Relaxed surfaces of YRhO3 (Pnma)

Miller indices refer to the conventional cell with roughly a = 5.7 Å, b = 7.6 Å, c = 5.2 Å. A slab's termination, or an adsorbate's site, needn't be the most stable one. Unless it was free, the lattice is the bulk crystal's, which may come from another functional.

A (121) slab (48 O, 16 Rh and 16 Y atoms), relaxed in r2SCAN+rVV10:
80
Lattice="7.7564 0 0 -0.7716 10.8037 0 0 0 25.664" pbc="T T F"
O 6.88 9.09 7.678
O 3.89 1.811 7.845
O -0.045 3.365 7.863
O 4.02 7.074 7.894
O 2.028 5.156 8.122
Y 2.032 2.811 8.501
Y 5.774 2.801 8.672
Rh 4.271 0.093 8.827
Rh 0.178 5.142 8.794
Rh -0.397 10.575 8.781
O 6.241 0.634 8.876
Rh 3.842 5.373 8.879
Y 5.846 7.763 8.943
Y 2.23 7.942 8.947
O 1.584 10.054 8.891
O 5.886 5.152 9.332
O 0.26 7.064 9.551
O 4.205 9.11 9.781
O 1.06 1.458 9.925
O 3.462 3.637 9.997
O 3.138 6.404 10.4
O 0.615 4.352 10.545
O -0.643 9.646 10.528
O 4.021 0.724 10.659
O 6.186 2.631 10.836
Y 6.154 0.162 11.184
Y 1.264 10.796 11.314
O 5.83 7.241 11.415
Rh 0.017 7.92 11.403
O 1.963 8.621 11.424
Rh 4.24 2.543 11.507
Rh 0.384 2.557 11.491
Rh 3.913 7.935 11.458
Y 6.419 5.094 11.586
Y 2.376 4.91 11.867
O 2.305 2.486 12.2
O 4.497 4.345 12.414
O 0.06 0.83 12.55
O 0.688 6.304 12.49
O 4.593 9.451 12.606
O 4.976 1.48 13.114
O 7.427 3.663 13.058
O 3.576 6.809 13.174
O -0.234 8.769 13.25
O 1.959 10.628 13.464
Y 1.888 8.204 13.797
Y 5.602 8.02 14.078
O 2.301 4.492 14.24
Rh 0.351 5.179 14.206
O 6.191 5.872 14.249
Rh 0.024 10.57 14.157
Rh 3.88 10.557 14.173
Rh 4.247 5.194 14.261
Y 3 2.318 14.35
Y 6.638 2.148 14.48
O 5.834 10.483 14.828
O 1.015 1.586 15.005
O 4.907 3.468 15.136
O 3.649 8.762 15.119
O 1.126 6.71 15.264
O 3.975 0.852 15.739
O 0.802 9.476 15.667
O 0.059 4.004 15.883
O 4.004 6.049 16.113
O 6.135 7.962 16.332
Y 2.034 5.171 16.717
Y 6.175 5.351 16.721
O 6.551 1.676 16.788
Rh 0.765 2.217 16.837
O 2.68 3.06 16.773
Rh 0.422 7.741 16.785
Rh 4.661 2.539 16.883
Rh 4.086 7.971 16.87
Y 6.246 10.313 16.992
Y 2.232 10.303 17.163
O 2.236 7.958 17.542
O 1.146 0.499 17.819
O 0.244 6.04 17.77
O 4.309 9.748 17.801
O 5.141 4.024 17.986

A (201) slab (60 O, 20 Rh and 20 Y atoms), relaxed in r2SCAN+rVV10:
100
Lattice="7.56 0 0 0 11.8923 0 0 0 28.0345" pbc="T T F"
O 4.779 2.078 6.98
Rh 3.801 0.862 7.921
Y 1.835 6.389 8.298
O 1.904 8.648 8.406
O 0.358 4.477 8.45
O 3.251 4.552 8.537
Y 5.838 3.304 8.574
Rh 3.736 9.116 9.028
O 0.253 11.038 8.956
O 3.573 11.141 8.963
O 7.231 7.035 9.058
O 4.039 7.125 9.097
Rh 0.078 9.073 9.07
O 7.205 1.886 9.534
Y 1.837 3.13 9.526
O 4.366 1.829 9.576
O 5.684 9.548 9.575
Y 5.889 11.762 9.862
O 5.627 4.741 10.188
Rh 7.546 5.418 10.263
Rh 3.734 5.464 10.286
O 1.852 6.162 10.422
Y 1.825 11.075 10.464
O 1.949 1.341 10.899
Y 5.708 7.732 10.858
O 3.238 9.148 10.947
O 0.396 8.921 11.006
O 0.478 3.784 11.407
O 3.307 3.773 11.383
Rh 0.038 1.808 11.535
Rh 3.839 1.772 11.523
O 4.433 11.711 11.709
O 7.172 11.675 11.664
O 7.062 6.358 12.026
O 4.23 6.461 12.031
O 5.719 2.273 12.134
Y 1.936 7.648 12.059
Y 5.657 4.457 12.437
O 5.697 9.214 12.61
Rh 0.016 9.978 12.715
Rh 3.836 10.03 12.683
O 1.924 10.755 12.729
Y 1.904 3.68 13.17
O 1.9 5.876 13.43
O 3.365 1.752 13.534
Y 5.748 0.524 13.564
O 0.505 1.716 13.559
O 0.465 8.312 13.846
O 3.331 8.366 13.85
Rh 0.006 6.305 14.008
Rh 3.786 6.355 14.026
O 4.245 4.349 14.188
O 7.111 4.294 14.185
Y 1.968 0.244 14.471
O 4.285 10.945 14.475
O 7.145 10.908 14.501
O 5.68 6.785 14.604
Y 5.684 8.98 14.864
O 5.704 1.906 15.305
Rh 3.796 2.682 15.32
Rh 0.056 2.63 15.351
O 1.917 3.446 15.424
Y 1.877 8.203 15.597
O 1.939 10.387 15.901
Y 5.716 5.012 15.975
O 0.45 6.199 16.003
O 3.282 6.302 16.009
O 0.653 0.949 16.326
O 3.392 0.986 16.371
Rh 0.059 10.889 16.511
Rh 3.818 10.852 16.5
O 4.258 8.876 16.627
O 7.087 8.888 16.652
O 4.176 3.74 17.029
O 7.018 3.512 17.088
O 5.729 11.319 17.135
Y 1.928 4.928 17.177
Y 5.605 1.585 17.57
O 5.632 6.498 17.613
Rh 7.514 7.197 17.749
Rh 3.766 7.243 17.771
O 1.847 7.919 17.847
Y 2.109 0.899 18.173
O 1.904 3.113 18.459
Y 5.617 9.531 18.508
O 0.586 10.831 18.458
O 3.425 10.774 18.501
O 0.259 5.535 18.938
Rh 7.516 3.545 19.006
Rh 3.858 3.587 18.965
O 3.451 5.625 18.977
O 7.353 1.519 19.072
O 4.033 1.623 19.079
O 7.031 8.108 19.497
Y 2.058 9.356 19.461
O 5.684 4.012 19.629
O 4.138 8.183 19.584
Y 5.615 6.271 19.737
Rh 0.021 11.798 20.113
O 0.999 10.583 21.054

A (100) slab (24 O, 8 Rh and 8 Y atoms), relaxed in r2SCAN+rVV10:
40
Lattice="5.2046 0 0 0 7.56 0 0 0 26.115" pbc="T T F"
O 0.761 3.943 7.772
O 0.761 7.397 7.772
Y 5.144 1.89 8.365
O 3.061 5.67 8.401
Rh 2.435 3.843 8.796
Rh 2.435 7.497 8.796
Y 5.186 5.67 8.946
O 1.896 1.89 9.145
O 4.258 0.457 9.868
O 4.258 3.323 9.868
O 1.815 4.132 10.641
O 1.815 7.208 10.641
Y 2.852 1.89 11.181
O 4.626 5.67 11.19
Rh 0.075 3.784 11.582
Rh 0.075 7.556 11.582
O 0.741 1.89 11.918
Y 2.575 5.67 12.113
O 3.636 0.46 12.758
O 3.636 3.32 12.758
O 1.034 4.24 13.357
O 1.034 7.1 13.357
Y 5.177 1.89 14.002
O 3.343 5.67 14.197
Rh 2.677 0.004 14.533
Rh 2.677 3.776 14.533
O 2.024 1.89 14.925
Y 0.249 5.67 14.934
O 4.417 0.352 15.474
O 4.417 3.428 15.474
O 1.656 4.237 16.247
O 1.656 7.103 16.247
O 4.498 5.67 16.971
Y 2.583 1.89 17.169
Rh 5.037 0.063 17.319
Rh 5.037 3.717 17.319
O 0.459 1.89 17.714
Y 2.542 5.67 17.75
O 3.364 0.163 18.343
O 3.364 3.617 18.343

A (001) slab (24 O, 8 Rh and 8 Y atoms), relaxed in r2SCAN+rVV10:
40
Lattice="5.7509 0 0 0 7.56 0 0 0 24.94" pbc="T T F"
O 3.783 3.983 7.779
O 3.783 7.357 7.779
O 5.43 1.89 7.933
Y 2.595 5.67 8.484
Rh 5.586 0.043 8.62
Y 3.281 1.89 8.562
Rh 5.586 3.737 8.62
O 0.336 5.67 9.103
O 1.73 0.474 9.51
O 1.73 3.306 9.51
O 4.723 0.41 10.354
O 4.723 3.37 10.354
O 3.235 5.67 10.52
Y 0.561 1.89 10.992
Rh 2.912 0.011 11.165
Rh 2.912 3.769 11.165
Y 5.38 5.67 11.275
O 2.635 1.89 11.864
O 1.166 4.257 12.12
O 1.166 7.083 12.12
O 4.041 4.257 12.82
O 4.041 7.083 12.82
O 5.51 1.89 13.076
Y 2.504 5.67 13.665
Rh 0.037 0.011 13.775
Rh 0.037 3.769 13.775
Y 3.437 1.89 13.948
O 0.36 5.67 14.42
O 1.847 0.41 14.586
O 1.847 3.37 14.586
O 4.605 0.474 15.43
O 4.605 3.306 15.43
O 3.212 5.67 15.837
Rh 2.71 0.043 16.32
Rh 2.71 3.737 16.32
Y 0.405 1.89 16.378
Y 5.471 5.67 16.456
O 2.554 1.89 17.007
O 0.908 3.983 17.161
O 0.908 7.357 17.161

A (301) slab (72 O, 24 Rh and 24 Y atoms), relaxed in r2SCAN+rVV10 with the first 53 atoms held:
120
Lattice="7.56 0 0 0 16.6393 0 0 0 26.6453" pbc="T T F"
O 1.89 12.12 11.248
Y 1.89 9.908 11.263
O 0.46 14.624 11.317
O 3.32 14.624 11.317
Y 1.89 1.882 11.371
O 4.24 0.664 11.572
O 7.1 0.664 11.572
O 1.89 5.091 11.723
O 5.67 3.597 11.8
Rh 0 4.344 11.762
Rh 3.78 4.344 11.762
Rh 0 12.664 11.762
Rh 3.78 12.664 11.762
O 0.46 8.025 11.951
O 3.32 8.025 11.951
Y 5.67 6.807 12.152
O 4.24 10.704 12.206
O 7.1 10.704 12.206
O 5.67 13.208 12.275
Y 5.67 15.42 12.26
O 1.89 0.365 13.047
O 0.46 2.869 13.116
O 3.32 2.869 13.116
Y 1.89 14.792 13.062
Y 1.89 6.766 13.17
O 4.24 5.548 13.371
O 7.1 5.548 13.371
O 1.89 9.975 13.522
Rh 0 0.909 13.56
Rh 3.78 0.909 13.56
O 5.67 8.481 13.599
Rh 0 9.228 13.56
Rh 3.78 9.228 13.56
O 0.46 12.908 13.75
O 3.32 12.908 13.75
Y 5.67 11.691 13.951
O 4.24 15.588 14.005
O 7.1 15.588 14.005
O 5.67 1.452 14.074
Y 5.67 3.665 14.059
O 1.89 5.249 14.845
Y 1.89 3.036 14.861
O 0.46 7.753 14.915
O 3.32 7.753 14.915
Y 1.89 11.649 14.969
O 4.24 10.432 15.17
O 7.1 10.432 15.17
O 1.89 14.859 15.321
Rh 0 5.792 15.359
Rh 3.78 5.792 15.359
O 5.67 13.365 15.398
Rh 0 14.112 15.359
Rh 3.78 14.112 15.359
O 1.89 2.427 7.725
Y 1.89 0.136 7.876
O 0.167 4.919 7.956
O 3.613 4.919 7.956
Rh 0.079 2.933 8.294
Rh 3.701 2.933 8.294
O 0.434 14.903 8.343
O 3.346 14.903 8.343
O 4.039 0.906 8.539
O 7.301 0.906 8.539
O 5.67 3.35 8.737
Y 5.67 5.458 8.767
Y 5.67 13.788 8.782
Y 1.89 5.187 9.319
O 1.89 7.409 9.493
Y 1.89 13.653 9.59
O 0.213 9.762 9.672
O 3.567 9.762 9.672
O 4.236 12.491 9.764
O 7.104 12.491 9.764
O 1.89 0.17 10.003
Rh 0.055 7.897 10.032
Rh 3.725 7.897 10.032
O 5.67 15.458 10.019
Rh 0.029 16.101 9.962
Rh 3.751 16.101 9.962
O 0.416 3.08 10.223
O 3.364 3.08 10.223
Y 5.67 1.821 10.3
Y 5.67 10.607 10.364
O 4.265 5.864 10.505
O 7.075 5.864 10.505
O 5.67 8.358 10.505
O 0.439 1.16 15.608
O 3.341 1.16 15.608
O 4.162 3.825 15.717
O 7.178 3.825 15.717
Y 5.67 0.02 15.851
Y 5.67 8.524 15.892
O 5.67 6.27 15.976
Y 1.89 16.453 16.633
Y 1.89 8.017 16.693
O 1.89 10.213 16.67
O 0.315 12.694 16.782
O 3.465 12.694 16.782
O 4.165 15.332 16.982
O 7.175 15.332 16.982
O 1.89 3.195 17.097
Rh 3.842 10.747 17.124
Rh 7.498 10.747 17.124
Rh 3.846 2.549 17.205
Rh 7.494 2.549 17.205
O 5.67 1.795 17.273
O 0.516 6.065 17.259
O 3.264 6.065 17.259
O 4.044 8.728 17.428
O 7.296 8.728 17.428
Y 5.67 13.535 17.487
O 5.67 11.304 17.704
Y 5.67 4.85 17.817
Y 1.89 4.794 18.537
O 3.959 3.824 18.734
O 7.381 3.824 18.734
Rh 3.861 7.229 18.785
Rh 7.479 7.229 18.785
O 5.67 6.848 19.156
O 1.89 7.214 19.155

A (021) slab (48 O, 16 Rh and 16 Y atoms), relaxed in r2SCAN+rVV10:
80
Lattice="5.7509 0 0 0 12.8649 0 0 0 28.2547" pbc="T T F"
O 3.237 11.431 7.574
O 1.764 8.214 8.319
O 4.434 7.785 8.364
Y 3.282 9.6 8.804
Rh 2.762 12.647 8.833
Rh 2.907 6.666 8.908
Y 2.295 3.566 9.016
O 1.128 5.51 8.956
O 0.232 2.832 9.076
O 3.918 4.959 9.551
O 1.02 12.616 9.673
Y 0.273 7.565 9.798
O 3.057 1.662 9.893
O 4.127 12.086 10.191
Rh 5.72 4.459 10.295
Rh 0.064 10.97 10.325
Y 5.263 1.309 10.404
O 1.893 10.091 10.53
O 2.446 7.123 10.746
O 4.674 9.271 10.774
O 1.782 3.953 11.216
O 5.445 6.138 11.441
O 4.641 3.325 11.674
Rh 2.876 8.797 11.774
Y 2.439 12.119 11.775
Rh 2.867 2.321 11.851
Y 3.368 5.468 11.93
O 1.075 1.333 12.025
O 0.29 11.419 12.252
O 3.943 0.719 12.548
O 1.186 8.325 12.845
O 3.219 10.434 12.947
O 3.96 7.658 13.143
Y 0.481 3.591 13.279
Rh 5.747 0.218 13.354
Rh 0.024 6.688 13.354
O 1.773 5.633 13.519
Y 5.288 9.691 13.455
O 2.602 2.917 13.768
O 4.661 5.054 13.985
O 1.786 12.6 14.269
O 5.477 1.873 14.486
O 4.648 12.021 14.736
Y 2.413 7.964 14.8
Rh 2.872 4.571 14.9
Rh 2.899 10.967 14.901
Y 3.356 1.199 14.975
O 1.085 9.997 15.112
O 0.344 7.221 15.308
O 4.061 9.33 15.41
O 1.067 4.071 15.707
O 3.166 6.236 16.002
O 3.951 3.457 16.23
Y 0.493 12.186 16.324
Rh 5.742 2.468 16.404
Y 5.314 5.536 16.48
Rh 0 8.857 16.481
O 1.766 1.465 16.581
O 2.57 11.517 16.814
O 4.657 0.837 17.038
O 1.799 8.384 17.481
O 5.322 10.531 17.509
O 4.769 7.563 17.724
Y 2.387 3.481 17.851
Rh 2.939 6.685 17.93
Rh 2.845 0.33 17.959
O 1.252 5.569 18.064
O 0.181 3.128 18.362
Y 3.149 10.089 18.457
O 3.896 5.039 18.582
O 1.042 12.695 18.703
Y 5.17 1.224 19.238
O 3.108 1.958 19.178
Rh 0.032 10.989 19.347
O 4.004 12.144 19.298
Rh 5.638 5.008 19.422
Y 0.406 8.055 19.45
O 4.64 9.441 19.935
O 1.559 9.87 19.891
O 0.362 6.224 20.681

A (102) slab (60 O, 20 Rh and 20 Y atoms), relaxed in r2SCAN+rVV10:
100
Lattice="7.56 0 0 0 12.6246 0 0 0 27.2691" pbc="T T F"
O 3.236 4.244 8.025
Rh 3.717 2.519 8.106
Y 5.674 9.159 8.05
O 5.535 1.985 8.252
O 5.691 5.44 8.417
O 7.195 10.744 8.413
O 4.267 10.812 8.496
Y 5.832 12.514 8.802
O 0.326 3.914 8.948
Rh 3.719 5.858 8.895
Rh 0.024 5.858 9.023
O 4.286 7.842 9.095
O 7.057 7.869 9.066
O 3.257 0.933 9.25
O 1.907 9.543 9.319
Y 1.881 11.703 9.285
O 0.386 0.781 9.367
O 1.889 6.407 9.353
Y 5.841 3.637 9.769
Y 1.625 2.667 10.09
Rh 0.054 9.543 10.09
Rh 3.751 9.548 10.093
O 4.379 5.385 10.747
O 5.683 9.572 10.817
O 5.661 0.043 10.896
Y 5.662 7.29 10.913
O 7.215 5.652 10.959
O 3.247 11.257 11.147
O 0.473 11.206 11.242
Rh 3.738 0.627 11.259
O 4.3 2.595 11.284
Rh 0.031 0.552 11.359
O 7.135 2.577 11.366
Y 1.855 6.569 11.538
O 1.912 4.269 11.629
O 3.338 8.258 11.633
O 0.503 8.347 11.685
O 1.888 1.173 11.805
Rh 3.8 4.269 12.335
Rh 0.023 4.286 12.432
Y 5.71 11.064 12.464
Y 1.926 10.101 12.559
O 5.68 4.302 13.143
O 5.676 7.459 13.114
O 4.225 0.294 13.239
Y 5.666 2.045 13.236
O 7.108 0.293 13.353
O 3.316 5.985 13.416
O 0.432 5.979 13.548
Rh 3.782 7.971 13.619
Rh 0.002 7.996 13.651
O 4.212 9.989 13.721
O 3.328 3.051 13.916
O 7.096 9.983 13.853
Y 1.886 1.298 14.033
O 0.445 3.049 14.03
O 1.9 11.666 14.126
O 1.896 8.509 14.155
Y 5.706 5.867 14.71
Y 1.93 4.904 14.805
Rh 3.803 11.682 14.837
Rh 0.02 11.699 14.934
O 5.668 2.17 15.464
O 4.283 7.621 15.584
O 7.118 7.71 15.636
O 5.692 11.698 15.64
Y 5.635 9.399 15.731
O 3.355 0.767 15.903
Rh 3.811 2.791 15.91
O 0.52 0.748 15.986
Rh 7.518 2.716 16.01
O 4.253 4.762 16.027
O 7.027 4.711 16.122
O 3.435 10.315 16.31
O 1.881 3.3 16.374
Y 1.882 8.678 16.356
O 1.903 6.396 16.452
O 0.599 10.583 16.522
Y 5.405 0.676 17.179
Rh 3.834 6.425 17.179
Rh 7.53 6.42 17.176
Y 2.061 12.331 17.5
O 4.166 2.563 17.902
O 5.669 9.561 17.916
O 7.037 2.41 18.019
Y 5.661 4.265 17.984
O 5.687 6.424 17.95
O 0.506 8.126 18.174
O 3.277 8.098 18.203
Rh 3.804 10.11 18.246
O 4.106 12.054 18.321
Rh 7.499 10.11 18.374
Y 2.052 3.454 18.467
O 0.487 5.156 18.773
O 3.416 5.224 18.856
O 1.911 10.527 18.852
O 1.755 1.358 19.017
Rh 7.497 0.825 19.163
Y 1.894 6.809 19.219
O 7.016 11.723 19.244

A (111) slab (36 O, 12 Rh and 12 Y atoms), relaxed in r2SCAN+rVV10 with the first 23 atoms held:
60
Lattice="7.7564 0 0 3.4924 8.4879 0 0 0 26.0317" pbc="T T F"
O 7.462 6.52 11.087
O 2.714 0.502 11.418
O 7.822 3.667 11.508
Rh 4.264 8.346 11.668
Rh 8.142 8.346 11.668
O 4.97 4.537 11.829
O 10.078 7.701 11.918
O 5.33 1.683 12.249
O 2.714 3.049 12.718
Y 2.982 5.69 12.714
Y 6.65 5.585 12.92
O 4.97 7.084 13.128
O 0.528 1.22 13.157
Rh 4.65 3.225 13.387
Rh 8.528 3.225 13.387
O 8.771 5.23 13.616
O 7.822 7.854 13.645
Y 2.649 0.865 13.853
Y 6.317 0.759 14.059
O 6.585 3.4 14.055
O 3.97 4.766 14.524
O 4.33 1.913 14.945
O 10.471 7.236 14.855
O 6.312 1.828 7.832
O 3.75 8.05 7.889
Rh 8.158 1.421 8.332
Rh 4.504 1.662 8.335
O 8.294 6.372 8.528
O 2.455 1.102 8.675
O 8.625 3.365 8.863
Y 6.448 7.479 9.226
O 6.203 4.774 9.271
Y 10.123 7.308 9.39
O 4.956 0.293 9.709
O 4.08 2.986 9.755
Rh 8.107 4.978 9.906
Rh 4.37 4.944 9.975
O 4.519 6.928 10.246
O 7.819 1.097 10.257
Y 6.228 2.667 10.395
Y 2.084 2.553 10.54
O 2.351 5.155 10.552
Rh 4.634 6.578 15.085
Rh 8.502 6.555 15.178
O 1.513 2.875 15.291
O 6.573 5.925 15.51
O 5.294 8.401 15.627
Y 7.259 3.829 16.119
O 6.93 1.28 16.206
Y 3.211 3.993 16.453
O 9.086 5.352 16.744
Rh 1.189 1.507 16.85
Rh 4.91 1.559 16.819
O 8.202 7.934 16.786
O 4.268 6.057 17.034
O 5.319 3.47 17.078
Y 10.438 7.604 17.13
Y 6.079 7.463 17.385
O 3.049 1.853 17.514
O 0.885 0.05 18.234

A (210) slab (48 O, 16 Rh and 16 Y atoms), relaxed in r2SCAN+rVV10:
80
Lattice="5.2046 0 0 0 16.1767 0 0 0 26.0505" pbc="T T F"
O 4.837 14.122 7.909
O 0.677 4.865 8.017
O 3.065 6.326 8.014
O 1.838 12.268 8.069
Rh 4.978 16.034 8.081
O 3.708 1.146 8.443
Y 5.112 6.917 8.571
O 4.342 9.084 8.633
Y 2.699 14.104 8.83
Rh 2.42 4.872 8.995
Y 5.065 3.117 9.073
Rh 0.183 12.603 9.106
Y 2.696 10.412 9.23
O 1.313 15.98 9.241
O 1.579 8.427 9.544
O 1.875 2.905 9.793
Rh 2.692 1.064 10.149
O 0.741 10.989 10.133
O 4.115 4.607 10.244
O 3.582 12.542 10.227
Rh 5.176 9.178 10.459
O 1.704 5.532 10.702
O 4.492 7.265 10.702
O 0.851 13.594 10.678
O 3.356 15.288 10.657
O 4.364 1.879 10.988
O 3.423 9.96 11.31
Y 0.233 15.691 11.311
Y 2.395 7.572 11.461
Rh 5.147 5.605 11.674
Rh 2.607 13.637 11.727
Y 2.691 3.653 11.823
O 1.703 1.225 11.989
Y 5.03 11.679 12.043
O 0.874 9.388 12.327
O 0.623 3.922 12.596
O 1.908 12.048 12.785
Rh 5.176 2.029 12.888
O 3.505 5.5 12.914
O 4.195 13.556 13.003
O 1.593 14.798 13.047
O 0.903 6.677 13.136
Rh 2.574 10.148 13.163
O 4.51 0.129 13.266
O 3.225 8.255 13.454
O 3.477 2.789 13.723
Y 2.428 0.498 14.007
O 4.305 10.953 14.062
Y 0.088 8.525 14.227
Rh 0.004 14.717 14.324
Rh 2.545 6.573 14.377
Y 4.998 4.605 14.589
O 0.821 2.218 14.74
Y 2.836 12.663 14.74
O 1.761 10.299 15.063
O 1.89 4.912 15.349
O 4.306 6.646 15.349
O 0.754 13.066 15.394
O 3.454 14.76 15.372
Rh 2.573 2.999 15.592
O 1.513 7.57 15.806
O 0.98 15.812 15.824
O 3.344 1.189 15.917
Rh 0.089 11.113 15.901
O 4.477 9.272 16.257
O 4.181 3.75 16.506
Y 0.094 1.766 16.821
O 3.915 12.374 16.809
Rh 2.786 15.751 16.944
Y 2.462 9.06 16.978
Rh 5.022 7.305 17.055
Y 0.096 14.25 17.22
O 1.739 3.093 17.417
Y 2.509 5.26 17.48
O 1.105 11.032 17.607
O 0.462 5.852 18.036
O 3.28 7.312 18.033
Rh 2.376 12.32 17.969
O 4.441 16.086 17.982
O 2.235 14.233 18.141

A (010) slab (24 O, 8 Rh and 8 Y atoms), relaxed in r2SCAN+rVV10:
40
Lattice="5.2046 0 0 0 5.7509 0 0 0 30.42" pbc="T T F"
O 4.827 3.482 7.52
Rh 5.057 5.195 7.89
O 3.745 0.742 8.129
Y 4.97 2.381 9.43
O 0.628 0.271 9.488
O 1.916 3.115 9.534
Y 2.657 5.239 9.661
O 4.229 3.98 10.881
O 3.472 1.11 10.98
Rh 5.164 0.008 11.409
Rh 2.545 2.884 11.428
O 0.894 1.76 11.932
O 1.643 4.673 11.888
Y 2.431 0.501 13.334
O 3.276 2.59 13.339
Y 0.137 3.353 13.33
O 4.499 5.453 13.292
O 0.9 1.793 14.771
O 1.679 4.653 14.75
Rh 5.198 0 15.195
Rh 2.595 2.876 15.225
O 3.503 1.082 15.649
O 4.281 3.973 15.67
O 0.674 0.285 17.08
Y 5.033 2.375 17.086
O 1.897 3.173 17.128
Y 2.739 5.273 17.09
O 3.496 1.116 18.488
O 4.245 3.954 18.532
Rh 2.562 2.868 19.011
Rh 5.148 5.742 18.992
O 0.869 1.766 19.44
O 1.627 4.646 19.539
Y 0.054 3.387 20.759
O 3.231 2.604 20.931
O 4.518 5.511 20.886
Y 2.368 0.495 20.99
O 1.143 2.134 22.291
Rh 2.455 3.432 22.53
O 2.224 5.144 22.9

A (201) slab (60 O, 20 Rh and 20 Y atoms), relaxed in r2SCAN+rVV10:
100
Lattice="7.56 0 0 0 11.8923 0 0 0 27.8844" pbc="T T F"
O 2.036 1.918 7.342
Rh 3.269 0.823 8.003
Y 1.838 6.381 8.228
O 1.897 8.615 8.317
O 0.276 4.5 8.366
O 3.309 4.493 8.455
Y 5.745 3.397 8.612
Rh 3.723 9.073 8.948
O 0.266 11.049 8.899
O 3.626 11.091 8.943
O 7.247 7.038 8.986
O 4.067 7.092 9.019
Rh 0.077 9.069 9.005
Y 1.732 3.044 9.284
O 4.349 1.726 9.388
O 7.084 1.942 9.489
O 5.681 9.535 9.504
Y 5.883 11.74 9.787
O 5.633 4.765 10.163
Rh 3.722 5.438 10.211
Rh 7.555 5.424 10.201
O 1.858 6.149 10.341
Y 1.824 11.072 10.428
O 1.911 1.362 10.812
Y 5.701 7.736 10.793
O 0.406 8.953 10.941
O 3.235 9.12 10.87
O 3.297 3.756 11.284
Rh 3.825 1.773 11.399
O 0.394 3.809 11.393
Rh 0.006 1.826 11.473
O 4.422 11.706 11.626
O 7.156 11.683 11.602
O 4.229 6.436 11.949
O 7.091 6.387 11.955
Y 1.912 7.642 11.979
O 5.687 2.277 12.055
Y 5.681 4.458 12.399
O 5.69 9.213 12.552
Rh 3.83 10.022 12.607
Rh 0.002 9.987 12.662
O 1.916 10.751 12.676
Y 1.904 3.675 13.063
O 3.353 1.746 13.417
O 1.898 5.871 13.358
Y 5.729 0.515 13.478
O 0.496 1.723 13.484
O 3.316 8.351 13.739
O 0.46 8.318 13.775
Rh 0.005 6.313 13.944
Rh 3.785 6.347 13.94
O 4.24 4.343 14.109
O 7.096 4.309 14.146
Y 1.949 0.253 14.406
O 4.276 10.937 14.401
O 5.678 6.789 14.526
O 7.133 10.914 14.468
Y 5.684 8.986 14.822
O 5.696 1.909 15.209
Rh 3.782 2.673 15.222
Rh 0.05 2.638 15.277
O 1.91 3.448 15.332
Y 1.901 8.203 15.486
O 1.907 10.383 15.829
Y 5.692 5.018 15.906
O 0.449 6.225 15.935
O 3.311 6.273 15.93
O 0.642 0.954 16.258
O 3.376 0.977 16.282
Rh 3.786 10.834 16.412
O 4.174 8.852 16.491
Rh 0.045 10.887 16.486
O 7.077 8.904 16.6
O 4.186 3.707 16.943
O 7.015 3.54 17.014
Y 1.921 4.924 17.091
O 5.691 11.298 17.072
Y 5.604 1.589 17.457
O 5.638 6.512 17.543
Rh 3.775 7.237 17.684
Rh 7.502 7.223 17.673
O 1.853 7.895 17.721
Y 2.103 0.92 18.097
O 1.901 3.125 18.38
O 3.304 10.718 18.395
O 0.569 10.935 18.496
Y 5.512 9.616 18.601
O 7.406 1.569 18.941
Rh 3.857 3.591 18.879
Rh 7.503 3.587 18.936
O 0.287 5.569 18.865
O 3.467 5.623 18.898
O 4.046 1.611 18.986
Y 1.965 9.263 19.272
O 7.089 8.168 19.43
O 4.056 8.16 19.518
O 5.677 4.046 19.568
Y 5.618 6.279 19.657
Rh 7.049 11.837 19.882
O 5.816 10.743 20.542
